Relaxed point defects in MgIn2O4 (Fd-3m)

Each is one defect in a periodic cell, named by the atoms that it adds and removes. Nearby atoms may have rearranged, and its site needn't be the most stable one. Unless it was free, the lattice is the bulk crystal's, which may come from another functional.

One O vacancy (In24Mg12O47, charge +2), loosely relaxed in r2SCAN:
83
Lattice="-8.9445 -4.4722 4.4722 -4.4722 4.4722 8.9445 -4.4722 8.9445 -4.4722" pbc="T T T"
O -6.668 6.743 -2.182
In -4.479 6.683 -2.217
O -11.133 4.392 -0.082
O -4.503 6.775 -0.052
In -2.277 2.256 -0.006
In -8.957 4.484 0.014
In -6.681 6.709 -0.011
O -6.648 8.891 -0.042
O -4.433 2.174 0.072
O -6.776 4.546 0.069
O -8.92 6.677 0.137
Mg -12.716 5.182 0.701
Mg -7.819 1.113 1.115
Mg -7.822 10.07 1.095
In -11.171 0.009 2.248
O -4.437 0.036 2.195
O -11.243 2.189 2.175
O -2.28 2.17 2.189
In -6.675 4.459 2.229
O -8.919 4.605 2.206
O -6.662 6.664 2.185
O -8.989 -0.044 2.295
In -2.272 -0.011 2.251
In -4.465 2.225 2.253
O -6.664 2.286 2.284
O -13.498 4.393 2.284
O -4.512 4.402 2.291
In -8.746 6.745 2.276
O -9.039 8.863 2.301
Mg -10.072 3.364 3.347
Mg -5.604 -1.129 3.367
Mg -5.53 7.841 3.362
O -9.03 -2.185 4.387
O -11.124 -0.044 4.43
In -6.735 2.256 4.437
O -4.552 2.281 4.44
O -6.663 4.437 4.406
O -9.034 6.779 4.384
O -11.118 8.864 4.38
In -8.945 -0.011 4.475
O -8.904 2.178 4.515
In -13.405 4.484 4.462
In -4.471 4.468 4.476
O -11.213 4.606 4.5
O -13.283 6.679 4.501
In -8.923 8.979 4.496
O -6.765 8.979 4.514
O -8.903 11.165 4.516
O -6.753 0.02 4.597
In -11.143 6.745 4.672
Mg -12.304 1.112 5.599
Mg -7.817 5.58 5.601
Mg -12.323 10.071 5.597
O -6.789 2.264 6.629
O -13.349 4.546 6.643
O -8.822 0.02 6.666
In -6.686 0.182 6.732
In -8.981 2.257 6.685
In -11.189 4.459 6.744
O -4.412 4.536 6.691
In -13.429 6.71 6.738
O -6.669 6.773 6.749
O -8.905 8.979 6.654
O -11.135 2.286 6.753
O -9.012 4.438 6.756
O -15.601 6.743 6.75
O -11.234 6.663 6.756
O -13.459 8.891 6.77
Mg -10.052 -1.129 7.815
Mg -5.63 3.367 7.789
Mg -10.056 7.84 7.888
O -8.978 2.28 8.867
O -11.128 4.401 8.907
In -8.944 4.467 8.949
In -15.636 6.682 8.939
O -13.47 6.774 8.915
O -11.224 0.036 8.981
O -13.347 2.175 8.986
In -11.165 2.224 8.952
O -6.728 4.536 9.007
In -11.167 -0.011 11.145
O -11.229 2.171 11.137
In -13.423 2.257 11.142

One Mg vacancy (In24Mg11O48, charge -2), loosely relaxed in r2SCAN:
83
Lattice="-8.9445 -4.4722 4.4722 -4.4722 4.4722 8.9445 -4.4722 8.9445 -4.4722" pbc="T T T"
In -2.236 4.474 -2.235
O -6.696 6.726 -2.174
In -4.479 6.715 -2.229
In -6.71 8.932 -2.224
O -11.017 4.309 -0.168
In -2.227 2.244 -0.003
In -8.949 4.468 -0.007
O -8.878 6.658 0.05
In -6.714 6.708 0.001
O -4.543 6.725 -0.004
O -6.697 8.884 -0.016
O -4.428 2.184 0.052
O -6.758 4.512 0.056
Mg -7.814 1.119 1.108
Mg -7.832 10.065 1.117
O -8.997 -0.015 2.246
O -4.44 0.037 2.196
O -11.23 2.166 2.187
In -4.476 2.225 2.24
O -2.318 2.188 2.192
O -8.87 4.515 2.192
In -6.714 4.475 2.234
In -8.955 6.715 2.239
O -6.762 6.654 2.198
In -11.174 8.95 2.243
O -6.651 2.288 2.285
O -4.531 4.417 2.296
O -8.966 8.93 2.296
O -13.585 4.311 2.402
O -11.024 6.877 2.393
Mg -10.098 3.382 3.32
Mg -5.623 -1.151 3.389
Mg -5.598 7.833 3.355
O -9.104 -2.067 4.313
O -11.171 -0.015 4.421
O -4.531 2.29 4.419
O -6.655 4.42 4.421
In -8.956 0.004 4.461
O -6.759 0.086 4.516
O -8.904 2.204 4.514
In -6.715 2.243 4.476
In -13.426 4.468 4.469
O -11.226 4.515 4.548
In -4.465 4.468 4.473
O -13.368 6.657 4.539
In -11.179 6.714 4.461
O -8.962 6.768 4.454
O -11.122 8.929 4.451
In -8.945 8.947 4.474
O -6.755 8.999 4.521
O -8.897 11.113 4.522
Mg -12.308 1.118 5.604
Mg -7.828 5.587 5.589
Mg -12.301 10.066 5.585
O -4.424 4.52 6.629
O -8.901 0.086 6.658
In -8.941 2.244 6.702
O -6.751 2.207 6.665
O -13.362 4.512 6.66
In -11.183 4.476 6.704
O -15.591 6.725 6.721
In -13.415 6.709 6.703
O -11.218 6.654 6.654
O -6.692 6.767 6.726
In -15.642 8.932 6.706
O -13.433 8.884 6.721
O -8.897 9.001 6.664
O -11.132 2.288 6.766
O -8.996 4.42 6.762
Mg -10.028 -1.151 7.794
Mg -10.062 7.833 7.82
Mg -5.557 3.384 7.861
In -11.177 2.225 8.941
O -8.998 2.29 8.886
O -11.121 4.417 8.887
In -15.648 6.711 8.939
O -13.422 6.725 8.874
O -11.221 0.038 8.977
O -13.366 2.184 8.99
In -8.944 4.469 8.952
O -6.788 4.52 8.994
O -11.225 2.188 11.099
In -13.421 2.244 11.19

One Mg vacancy (In24Mg11O48, charge -1, atomic moments summing to 0.8 μB), relaxed in r2SCAN:
83
Lattice="-8.9445 -4.4722 4.4722 -4.4722 4.4722 8.9445 -4.4722 8.9445 -4.4722" pbc="T T T"
O -6.684 6.737 -2.174
In -4.478 6.696 -2.229
O -11.025 4.324 -0.164
In -2.248 2.238 -0.004
In -8.93 4.474 -0.002
In -6.708 6.709 0.005
O -4.533 6.738 -0.019
O -6.682 8.888 -0.025
O -4.433 2.181 0.052
O -6.751 4.518 0.055
O -8.877 6.658 0.052
Mg -7.815 1.12 1.113
Mg -7.833 10.071 1.114
O -4.448 0.038 2.195
In -2.266 -0.008 2.246
O -11.234 2.169 2.183
In -4.48 2.226 2.237
O -2.314 2.183 2.187
O -8.874 4.52 2.187
In -6.709 4.474 2.238
In -8.935 6.714 2.24
O -6.754 6.656 2.194
O -8.998 -0.026 2.256
O -6.655 2.289 2.286
O -4.528 4.417 2.289
O -8.972 8.921 2.293
O -13.589 4.317 2.401
O -11.027 6.868 2.39
Mg -10.093 3.381 3.324
Mg -5.625 -1.149 3.387
Mg -5.593 7.829 3.357
O -9.104 -2.076 4.311
O -11.16 -0.027 4.419
O -4.53 2.289 4.417
O -6.654 4.421 4.421
O -8.969 6.766 4.447
O -11.125 8.919 4.445
In -8.953 0.018 4.463
O -6.762 0.079 4.52
O -8.903 2.205 4.514
In -6.714 2.245 4.475
In -13.423 4.471 4.491
O -11.232 4.519 4.544
In -4.466 4.467 4.467
O -13.366 6.657 4.542
In -11.177 6.712 4.481
In -8.946 8.943 4.473
O -6.757 8.994 4.522
O -8.892 11.115 4.527
Mg -12.303 1.118 5.603
Mg -7.827 5.582 5.589
Mg -12.304 10.07 5.584
O -4.42 4.519 6.632
In -6.703 0.019 6.713
O -8.896 0.079 6.654
In -8.941 2.244 6.702
O -6.751 2.206 6.664
O -13.362 4.519 6.668
In -11.179 4.474 6.709
O -15.591 6.739 6.735
In -13.412 6.711 6.71
O -11.223 6.656 6.662
O -6.685 6.764 6.733
O -13.444 8.89 6.737
In -6.708 8.94 6.71
O -8.896 8.993 6.661
O -11.131 2.289 6.761
O -8.996 4.421 6.762
Mg -10.03 -1.15 7.793
Mg -10.061 7.829 7.825
Mg -5.56 3.381 7.857
In -11.179 2.226 8.936
O -8.999 2.289 8.886
O -11.127 4.417 8.889
In -15.648 6.697 8.94
O -13.438 6.741 8.884
O -11.221 0.038 8.97
O -13.365 2.181 8.984
In -8.949 4.467 8.951
O -6.784 4.519 8.998
O -11.23 2.183 11.102
In -11.173 -0.006 11.153
In -13.421 2.239 11.168

One In vacancy (In23Mg12O48, charge -3), relaxed in r2SCAN:
83
Lattice="-8.9445 -4.4722 4.4722 -4.4722 4.4722 8.9445 -4.4722 8.9445 -4.4722" pbc="T T T"
In -4.528 6.592 -2.356
O -6.716 6.772 -2.182
In -6.68 8.941 -2.243
O -11.138 4.412 -0.058
O -4.536 6.777 -0.079
O -6.63 8.902 -0.076
In -2.235 2.253 -0.006
In -8.986 4.471 0.04
In -6.707 6.707 -0.002
O -4.43 2.166 0.074
O -6.783 4.512 0.07
O -8.878 6.637 0.074
Mg -7.9 1.111 1.102
Mg -12.268 5.576 1.145
Mg -7.812 10.056 1.085
O -9 8.891 2.036
O -4.421 0.052 2.206
O -11.243 2.172 2.168
In -4.47 2.235 2.233
O -2.274 2.198 2.192
O -8.887 4.53 2.192
In -6.733 4.474 2.238
O -6.696 6.643 2.178
O -9.005 -0.067 2.307
O -6.667 2.272 2.275
O -13.471 4.411 2.276
O -4.52 4.418 2.261
O -11.114 6.771 2.298
In -11.064 8.998 2.35
In -8.884 6.822 2.351
Mg -10.09 3.366 3.323
Mg -5.558 7.832 3.339
Mg -5.575 -1.113 3.427
O -8.987 -2.208 4.425
O -11.106 -0.068 4.407
O -4.511 2.304 4.393
O -6.624 4.396 4.415
In -13.373 4.471 4.428
In -4.45 4.472 4.45
O -8.989 6.547 4.423
O -11.376 8.891 4.413
In -8.942 -0.002 4.47
O -6.779 0.066 4.533
O -8.898 2.205 4.515
In -6.706 2.216 4.473
O -11.221 4.531 4.526
O -13.339 6.638 4.535
In -11.061 6.823 4.527
O -6.508 8.996 4.528
O -8.896 11.34 4.515
Mg -12.311 1.111 5.512
Mg -7.829 5.556 5.583
Mg -12.326 10.057 5.602
O -8.88 0.066 6.634
O -6.768 2.248 6.644
O -13.342 4.513 6.629
O -4.416 4.547 6.623
In -6.821 8.889 6.592
In -8.939 2.218 6.707
O -11.138 2.272 6.745
In -11.174 4.473 6.68
O -11.236 6.643 6.715
In -13.416 6.708 6.707
O -15.595 6.772 6.695
In -15.656 8.941 6.733
O -8.997 4.397 6.788
O -6.645 6.694 6.767
O -13.488 8.903 6.782
O -8.885 8.996 6.903
Mg -9.985 -1.113 7.837
Mg -5.584 3.387 7.828
Mg -10.074 7.831 7.853
In -11.179 2.235 8.941
O -9.019 2.304 8.902
O -11.151 4.418 8.892
In -15.767 6.593 8.883
O -13.491 6.777 8.877
O -11.207 0.052 8.992
O -13.338 2.167 8.983
In -8.963 4.471 8.962
O -6.789 4.546 8.997
O -11.221 2.198 11.138
In -13.419 2.255 11.177

One In vacancy (In23Mg12O48, charge -2, atomic moments summing to 0.8 μB), relaxed in r2SCAN:
83
Lattice="-8.9445 -4.4722 4.4722 -4.4722 4.4722 8.9445 -4.4722 8.9445 -4.4722" pbc="T T T"
In -4.528 6.598 -2.337
O -6.706 6.77 -2.181
In -6.683 8.943 -2.244
O -4.528 6.767 -0.084
O -6.622 8.901 -0.075
In -2.233 2.252 -0.003
O -11.147 4.396 -0.05
In -8.987 4.471 0.042
In -6.707 6.707 -0.003
O -4.428 2.168 0.071
O -6.791 4.514 0.07
O -8.886 6.648 0.08
Mg -7.885 1.108 1.107
Mg -12.266 5.588 1.146
Mg -7.799 10.07 1.075
O -8.987 8.908 2.07
O -4.418 0.051 2.203
O -11.257 2.163 2.156
In -4.47 2.236 2.233
O -2.272 2.195 2.191
O -8.895 4.546 2.203
In -6.729 4.472 2.239
O -6.707 6.645 2.176
O -9.013 -0.063 2.299
O -6.668 2.275 2.276
O -13.462 4.397 2.265
O -4.522 4.42 2.263
O -11.101 6.781 2.312
In -8.885 6.817 2.333
In -11.076 9 2.338
Mg -10.091 3.355 3.322
Mg -5.548 7.817 3.326
Mg -5.58 -1.11 3.412
O -8.984 -2.202 4.428
O -11.114 -0.064 4.399
O -4.513 2.302 4.395
O -6.629 4.398 4.415
In -13.372 4.471 4.426
O -8.976 6.574 4.438
O -11.346 8.906 4.426
In -8.943 -0.002 4.47
O -6.772 0.062 4.54
O -8.901 2.2 4.512
In -6.707 2.218 4.47
O -11.211 4.545 4.518
In -4.452 4.471 4.451
O -13.334 6.648 4.528
In -11.08 6.817 4.527
O -6.54 8.98 4.515
O -8.911 11.312 4.502
Mg -12.305 1.108 5.527
Mg -7.809 5.545 5.603
Mg -12.337 10.07 5.614
O -8.872 0.062 6.641
O -6.769 2.239 6.643
O -13.343 4.514 6.621
O -4.416 4.544 6.628
In -6.81 8.887 6.603
In -8.942 2.219 6.705
O -11.137 2.275 6.744
In -11.173 4.472 6.684
O -11.237 6.645 6.704
In -13.415 6.708 6.706
O -15.593 6.771 6.707
In -15.657 8.943 6.729
O -8.997 4.399 6.783
O -6.644 6.704 6.768
O -13.487 8.902 6.791
O -8.898 8.981 6.873
Mg -10 -1.11 7.832
Mg -5.604 3.399 7.808
Mg -10.086 7.817 7.864
In -11.178 2.234 8.941
O -9.016 2.302 8.899
O -11.149 4.419 8.89
In -15.75 6.597 8.884
O -13.496 6.768 8.885
O -11.208 0.051 8.994
O -13.34 2.168 8.985
In -8.961 4.471 8.96
O -6.784 4.544 8.996
O -11.221 2.195 11.14
In -13.415 2.253 11.178

One interstitial O atom (In24Mg12O49, charge -2), loosely relaxed in r2SCAN:
85
Lattice="-8.9445 -4.4722 4.4722 -4.4722 4.4722 8.9445 -4.4722 8.9445 -4.4722" pbc="T T T"
In -6.685 8.907 -2.295
In -2.269 4.482 -2.197
O -6.663 6.748 -2.178
In -4.46 6.703 -2.208
O -11.099 4.503 -0.053
In -8.929 4.53 -0.056
O -6.761 4.494 -0.052
O -4.506 6.796 -0.066
O -6.658 8.926 -0.128
O -4.44 2.148 0.025
In -2.247 2.18 -0.021
In -6.693 6.738 0.019
O -8.882 6.693 0.056
Mg -7.89 1.079 1.101
Mg -12.264 5.646 1.129
Mg -7.895 10.022 1.271
O -4.427 -0.012 2.136
O -2.279 2.146 2.148
In -6.702 4.295 2.131
O -8.902 4.504 2.148
O -6.545 6.333 2.095
In -4.466 2.151 2.231
O -4.494 4.306 2.234
O -9.004 -0.091 2.304
O -11.212 2.214 2.258
O -6.676 2.176 2.281
O -13.438 4.47 2.285
In -8.813 6.668 2.28
O -11.034 6.878 2.279
O -7.747 8.429 2.459
O -9.482 10.166 2.453
Mg -5.884 7.904 3.208
Mg -5.612 -1.119 3.354
Mg -10.079 3.395 3.357
In -8.827 9.08 4.26
O -9.005 -2.202 4.402
O -11.158 -0.088 4.439
O -8.965 2.151 4.45
O -4.542 2.282 4.365
O -6.707 4.397 4.36
In -13.438 4.535 4.439
In -4.525 4.475 4.405
O -8.985 6.792 4.449
O -11.113 8.938 4.449
In -8.951 -0.028 4.459
O -6.772 0.046 4.543
In -6.731 2.233 4.501
O -11.249 4.583 4.509
O -13.355 6.72 4.494
In -11.144 6.779 4.47
O -6.626 9.117 4.674
O -8.796 11.275 4.667
Mg -12.376 1.09 5.574
Mg -7.854 5.557 5.581
Mg -12.318 10.095 5.568
O -8.957 0.042 6.639
In -9.15 2.244 6.624
O -7.119 2.392 6.591
O -4.46 4.505 6.601
O -13.436 4.571 6.621
O -11.28 6.686 6.643
O -8.896 9 6.591
O -11.265 2.306 6.734
In -11.281 4.513 6.707
O -9.131 4.466 6.72
In -13.447 6.759 6.685
O -13.506 8.949 6.718
In -6.773 0.145 6.757
O -6.701 6.737 6.761
O -15.581 6.826 6.799
Mg -5.534 3.085 7.673
Mg -10.046 7.82 7.748
Mg -10.115 -1.121 7.81
In -11.268 2.253 8.934
O -9.09 2.264 8.859
O -11.169 4.421 8.879
In -8.95 4.431 8.886
O -6.766 4.456 8.945
O -13.43 6.817 8.886
O -11.276 0.066 8.967
O -13.446 2.193 8.955
In -15.602 6.788 9.02
In -13.481 2.209 11.139
O -11.28 2.197 11.123
In -11.231 0.014 11.168

One interstitial O atom (In24Mg12O49, charge -1, atomic moments summing to 0.9 μB), loosely relaxed in r2SCAN:
85
Lattice="-8.9445 -4.4722 4.4722 -4.4722 4.4722 8.9445 -4.4722 8.9445 -4.4722" pbc="T T T"
In -2.263 4.483 -2.208
In -4.469 6.708 -2.208
O -6.668 6.752 -2.181
O -11.112 4.475 -0.058
O -4.523 6.788 -0.056
O -6.653 8.927 -0.128
O -4.434 2.162 0.026
In -2.242 2.199 -0.026
In -8.935 4.504 -0.047
O -6.764 4.515 -0.01
In -6.712 6.74 0.011
O -8.901 6.677 0.055
Mg -7.87 1.096 1.1
Mg -12.285 5.621 1.113
Mg -7.836 10.079 1.15
O -4.428 0.013 2.145
O -2.286 2.16 2.147
O -6.639 6.452 2.135
In -2.222 -0.025 2.18
O -11.225 2.207 2.234
In -4.471 2.189 2.218
In -6.705 4.362 2.168
O -4.514 4.359 2.242
O -8.905 4.488 2.156
O -9.007 -0.07 2.29
O -6.672 2.218 2.276
O -13.448 4.455 2.279
In -8.893 6.635 2.26
O -11.077 6.834 2.281
O -7.914 8.486 2.386
O -9.422 9.986 2.388
Mg -5.61 -1.115 3.345
Mg -5.786 7.893 3.267
Mg -10.08 3.372 3.359
O -9.002 -2.192 4.401
O -11.156 -0.071 4.43
In -8.962 -0.013 4.448
O -4.53 2.303 4.36
O -6.696 4.406 4.377
In -13.434 4.517 4.442
In -4.514 4.487 4.42
O -8.999 6.79 4.43
O -11.12 8.92 4.432
In -8.878 9.031 4.36
O -6.777 0.044 4.537
O -8.934 2.166 4.478
In -6.716 2.231 4.482
O -11.246 4.567 4.513
O -13.363 6.705 4.496
In -11.165 6.754 4.485
O -6.685 9.077 4.636
O -8.839 11.226 4.635
Mg -12.35 1.107 5.577
Mg -7.847 5.575 5.579
Mg -12.314 10.088 5.572
O -8.962 0.052 6.636
O -6.99 2.315 6.616
O -4.451 4.512 6.615
O -13.425 4.557 6.628
O -8.905 8.999 6.618
In -6.806 0.067 6.738
O -11.217 2.306 6.735
In -9.076 2.257 6.65
In -11.255 4.501 6.707
O -9.086 4.453 6.725
In -13.442 6.744 6.688
O -11.269 6.678 6.653
O -13.493 8.933 6.726
O -6.69 6.75 6.752
O -15.587 6.819 6.777
Mg -5.546 3.186 7.734
Mg -10.112 -1.118 7.808
Mg -10.058 7.826 7.781
In -11.244 2.251 8.93
O -9.059 2.273 8.862
O -11.158 4.424 8.879
In -8.952 4.447 8.9
O -6.761 4.476 8.946
O -13.451 6.796 8.882
O -11.268 0.067 8.969
O -13.431 2.205 8.956
In -15.629 6.761 8.99
In -13.465 2.225 11.144
O -11.27 2.199 11.117
In -11.215 0.02 11.164

One interstitial Mg atom (In24Mg13O48, charge +2), loosely relaxed in r2SCAN:
85
Lattice="-8.9445 -4.4722 4.4722 -4.4722 4.4722 8.9445 -4.4722 8.9445 -4.4722" pbc="T T T"
In -2.243 4.477 -2.231
In -4.463 6.728 -2.225
O -6.651 6.795 -2.167
In -2.251 2.224 -0.013
O -11.103 4.504 -0.035
In -8.938 4.529 0.006
In -6.678 6.708 0.003
O -8.936 6.845 0.009
O -4.534 6.812 -0.037
O -6.819 8.958 -0.004
O -4.44 2.14 0.058
O -6.764 4.555 0.052
Mg -7.818 1.108 1.125
Mg -12.307 5.614 1.137
Mg -7.577 10.309 1.369
O -8.947 8.957 2.126
In -2.215 0.005 2.212
O -11.227 2.198 2.237
In -4.478 2.243 2.201
O -2.307 2.159 2.176
In -6.71 4.477 2.234
O -8.892 4.554 2.18
O -6.781 6.673 2.163
O -8.991 -0.09 2.278
O -4.472 -0.007 2.343
O -6.638 2.281 2.305
O -13.478 4.449 2.326
O -4.528 4.396 2.289
In -8.942 6.707 2.265
O -11.112 6.793 2.292
Mg -5.843 -1.36 3.103
Mg -5.6 7.844 3.343
Mg -10.056 3.368 3.376
O -8.995 -2.206 4.379
O -11.139 -0.076 4.417
In -8.942 -0.036 4.441
O -6.654 4.397 4.416
O -8.979 6.812 4.409
O -11.09 8.922 4.412
O -6.603 -0.006 4.473
Mg -4.472 0.003 4.47
O -8.886 2.139 4.505
O -4.484 2.108 4.46
In -6.742 2.244 4.465
In -4.479 4.419 4.464
In -13.419 4.513 4.498
O -11.224 4.555 4.525
In -11.167 6.729 4.481
In -8.918 8.986 4.468
O -6.754 9.042 4.515
O -8.854 11.156 4.519
O -13.368 6.683 4.561
Mg -12.308 1.109 5.566
Mg -7.849 5.583 5.581
Mg -12.279 10.087 5.583
O -8.886 0.031 6.615
O -6.769 2.158 6.636
O -4.44 4.448 6.628
In -6.731 0.003 6.73
In -8.959 2.225 6.693
O -11.138 2.282 6.702
O -8.999 4.398 6.75
In -11.175 4.476 6.702
O -13.373 4.57 6.661
O -11.178 6.669 6.66
O -8.891 9.027 6.663
In -13.312 6.774 6.773
O -6.713 6.755 6.753
O -13.451 8.977 6.786
O -15.441 6.868 6.92
Mg -10.056 -1.135 7.804
Mg -5.612 3.336 7.831
Mg -10.041 7.841 7.832
In -11.249 2.179 8.835
O -13.426 2.135 8.935
O -9.036 2.268 8.894
O -11.137 4.382 8.898
In -8.973 4.437 8.946
O -13.411 6.815 8.949
O -11.259 -0.024 8.976
O -6.8 4.502 9.002
In -15.586 6.773 9.049
O -11.396 2.085 10.964
In -13.525 2.18 11.11
In -11.182 0.004 11.18

One interstitial In atom (In25Mg12O48, charge +3), loosely relaxed in r2SCAN:
85
Lattice="-8.9445 -4.4722 4.4722 -4.4722 4.4722 8.9445 -4.4722 8.9445 -4.4722" pbc="T T T"
In -4.513 6.724 -2.25
O -6.699 6.805 -2.191
O -4.453 2.189 -0.057
O -11.166 4.408 -0.068
O -4.583 6.805 -0.067
In -2.268 2.244 -0.018
In -8.983 4.482 -0.013
O -6.8 4.545 0.034
In -6.741 6.687 -0.047
O -8.901 6.685 0.069
O -6.736 8.956 0.101
In -8.138 10.386 0.847
Mg -7.874 1.11 1.093
Mg -12.329 5.596 1.121
In -4.594 2.323 2.045
In -2.29 0.033 2.207
O -4.458 0.116 2.192
O -11.275 2.164 2.18
O -2.392 2.196 2.207
O -6.763 2.353 2.205
O -8.934 4.543 2.169
In -6.758 4.537 2.209
O -4.598 4.518 2.243
In -9.014 6.684 2.229
O -6.753 6.847 2.216
Mg -6.711 8.903 2.246
O -8.871 8.951 2.238
O -9.028 -0.072 2.276
O -13.533 4.441 2.288
O -11.159 6.805 2.272
Mg -5.623 -1.089 3.348
Mg -10.126 3.369 3.339
Mg -5.358 7.618 3.623
O -4.8 2.467 4.168
O -11.172 -0.062 4.413
In -6.925 2.324 4.373
In -13.409 4.482 4.435
O -6.726 4.519 4.37
In -4.535 4.552 4.433
O -9.035 6.803 4.385
O -11.152 8.912 4.381
O -6.75 8.959 4.352
O -9.029 -2.183 4.466
In -8.996 0.002 4.47
O -6.779 0.117 4.511
O -9.025 2.189 4.516
O -11.271 4.536 4.537
O -13.41 6.643 4.533
In -11.218 6.723 4.457
In -9.003 8.953 4.505
O -8.909 11.113 4.503
Mg -12.315 1.149 5.557
Mg -7.886 5.619 5.6
Mg -12.321 10.069 5.583
O -8.932 0.072 6.646
O -6.76 2.196 6.576
O -4.424 4.43 6.631
O -11.259 6.636 6.639
O -8.903 9.009 6.642
In -6.764 0.033 6.679
In -8.987 2.243 6.701
O -9.031 4.41 6.743
O -13.558 4.487 6.691
In -11.213 4.453 6.719
O -15.661 6.594 6.725
In -13.394 6.733 6.702
O -6.641 6.762 6.724
O -13.508 8.881 6.748
In -6.722 8.927 6.706
O -11.189 2.289 6.801
Mg -10.088 -1.117 7.79
Mg -5.653 3.356 7.828
Mg -10.102 7.842 7.788
O -8.975 2.289 8.884
O -11.166 4.4 8.886
In -8.972 4.475 8.919
O -13.532 6.76 8.853
O -11.281 -0.042 9.018
In -11.103 2.192 8.997
O -6.796 4.545 8.983
In -15.683 6.73 8.99
O -13.223 2.125 9.164
In -11.205 -0.011 11.181
O -11.212 2.154 11.175
In -13.389 2.192 11.283

One interstitial In atom (In25Mg12O48, charge +1), loosely relaxed in r2SCAN:
85
Lattice="-8.9445 -4.4722 4.4722 -4.4722 4.4722 8.9445 -4.4722 8.9445 -4.4722" pbc="T T T"
In -2.244 4.479 -2.234
In -4.451 6.736 -2.231
O -6.648 6.795 -2.169
O -4.434 2.15 0.034
In -2.248 2.22 -0.025
O -11.1 4.508 -0.035
In -8.929 4.491 0.021
In -6.638 6.671 -0.001
O -8.929 6.766 0.001
O -4.506 6.807 -0.046
O -6.746 8.959 0.001
O -6.747 4.527 0.052
Mg -7.81 1.091 1.138
Mg -12.298 5.628 1.12
Mg -7.462 10.271 1.439
In -2.175 0.003 2.164
O -2.31 2.154 2.173
In -4.472 2.287 2.166
O -8.89 4.527 2.2
In -6.708 4.478 2.234
O -6.783 6.68 2.159
O -8.929 8.961 2.206
O -9.006 -0.087 2.272
O -4.47 -0.031 2.26
O -11.22 2.198 2.251
O -6.63 2.276 2.313
O -4.528 4.43 2.272
O -13.448 4.455 2.307
In -8.941 6.671 2.308
O -11.109 6.793 2.297
Mg -5.772 -1.503 3.017
Mg -5.603 7.853 3.344
Mg -10.065 3.369 3.389
O -9.004 -2.208 4.378
O -11.149 -0.078 4.414
In -8.967 -0.034 4.445
O -6.676 4.429 4.415
O -8.988 6.806 4.44
O -11.107 8.923 4.439
O -6.688 -0.026 4.465
In -4.515 0.037 4.469
O -8.919 2.147 4.515
O -4.467 2.197 4.473
In -6.789 2.287 4.471
In -13.392 4.514 4.486
In -4.493 4.456 4.458
O -11.217 4.561 4.53
In -11.172 6.733 4.491
In -8.928 8.986 4.496
O -6.754 9.049 4.513
O -8.851 11.161 4.522
O -13.371 6.691 4.569
Mg -12.3 1.113 5.552
Mg -7.863 5.586 5.591
Mg -12.285 10.093 5.584
O -8.926 0.028 6.632
O -6.777 2.153 6.638
O -4.453 4.46 6.629
In -8.976 2.218 6.7
O -11.152 2.29 6.689
O -9.007 4.393 6.738
In -11.184 4.478 6.705
O -13.382 4.581 6.662
O -11.166 6.671 6.669
O -6.73 6.762 6.743
O -8.891 9.035 6.673
In -6.782 -0.002 6.768
In -13.29 6.788 6.779
O -13.458 8.997 6.79
O -15.404 6.891 6.958
Mg -10.074 -1.142 7.818
Mg -5.599 3.326 7.817
Mg -10.029 7.842 7.826
In -11.258 2.181 8.817
O -13.438 2.156 8.928
O -9.044 2.269 8.9
O -11.142 4.383 8.89
In -8.966 4.446 8.912
O -11.265 -0.015 8.971
O -6.786 4.499 8.965
O -13.398 6.795 8.961
In -15.583 6.778 9.07
O -11.437 2.07 10.93
In -13.544 2.186 11.112
In -11.2 -0.002 11.174

One interstitial In atom (In25Mg12O48, charge +2, atomic moments summing to 0.7 μB), loosely relaxed in r2SCAN:
85
Lattice="-8.9445 -4.4722 4.4722 -4.4722 4.4722 8.9445 -4.4722 8.9445 -4.4722" pbc="T T T"
In -4.51 6.723 -2.256
O -6.696 6.799 -2.2
O -4.455 2.19 -0.063
O -11.165 4.417 -0.059
O -4.564 6.79 -0.076
In -2.267 2.239 -0.018
In -8.982 4.487 -0.012
O -6.796 4.545 0.033
In -6.734 6.687 -0.049
O -8.901 6.682 0.068
O -6.706 8.926 0.082
In -8.147 10.391 0.83
Mg -7.876 1.108 1.093
Mg -12.33 5.597 1.12
In -4.599 2.328 2.041
In -2.291 0.034 2.216
O -4.463 0.115 2.18
O -11.267 2.162 2.181
O -2.39 2.201 2.194
O -6.777 2.359 2.191
O -8.936 4.544 2.173
In -6.757 4.543 2.211
O -4.597 4.531 2.232
In -9.016 6.686 2.236
O -6.75 6.849 2.219
Mg -6.72 8.921 2.24
O -9.027 -0.074 2.275
O -13.525 4.439 2.278
O -11.168 6.797 2.274
O -8.889 8.923 2.265
Mg -10.127 3.372 3.337
Mg -5.617 -1.086 3.354
Mg -5.362 7.613 3.614
O -4.833 2.491 4.136
O -11.169 -0.063 4.407
In -6.928 2.329 4.369
In -13.409 4.477 4.433
O -6.737 4.532 4.373
In -4.535 4.547 4.434
O -9.043 6.789 4.405
O -11.162 8.911 4.389
O -6.744 8.953 4.357
O -9.029 -2.182 4.468
In -8.996 0.001 4.472
O -6.791 0.116 4.507
O -9.031 2.19 4.515
O -11.27 4.532 4.538
O -13.407 6.643 4.533
In -11.223 6.723 4.458
In -9.007 8.948 4.505
O -8.908 11.114 4.505
Mg -12.307 1.149 5.552
Mg -7.89 5.62 5.608
Mg -12.321 10.071 5.584
O -8.934 0.066 6.65
O -6.775 2.2 6.578
O -4.428 4.447 6.638
O -11.26 6.635 6.645
O -8.902 9.004 6.644
In -6.755 0.033 6.679
In -8.988 2.239 6.703
O -9.036 4.409 6.746
O -13.556 4.481 6.697
In -11.22 4.453 6.72
In -13.395 6.736 6.709
O -6.642 6.761 6.728
O -13.5 8.89 6.749
In -6.721 8.925 6.697
O -11.187 2.289 6.8
O -15.629 6.611 6.756
Mg -10.093 -1.123 7.798
Mg -5.645 3.349 7.821
Mg -10.105 7.844 7.786
O -8.974 2.29 8.885
O -11.167 4.398 8.887
In -8.969 4.473 8.92
O -13.517 6.765 8.868
O -11.276 -0.025 9.014
In -11.102 2.193 9.001
O -6.791 4.539 8.981
In -15.676 6.733 8.99
O -13.225 2.126 9.162
In -11.205 -0.023 11.181
O -11.207 2.154 11.18
In -13.386 2.193 11.284
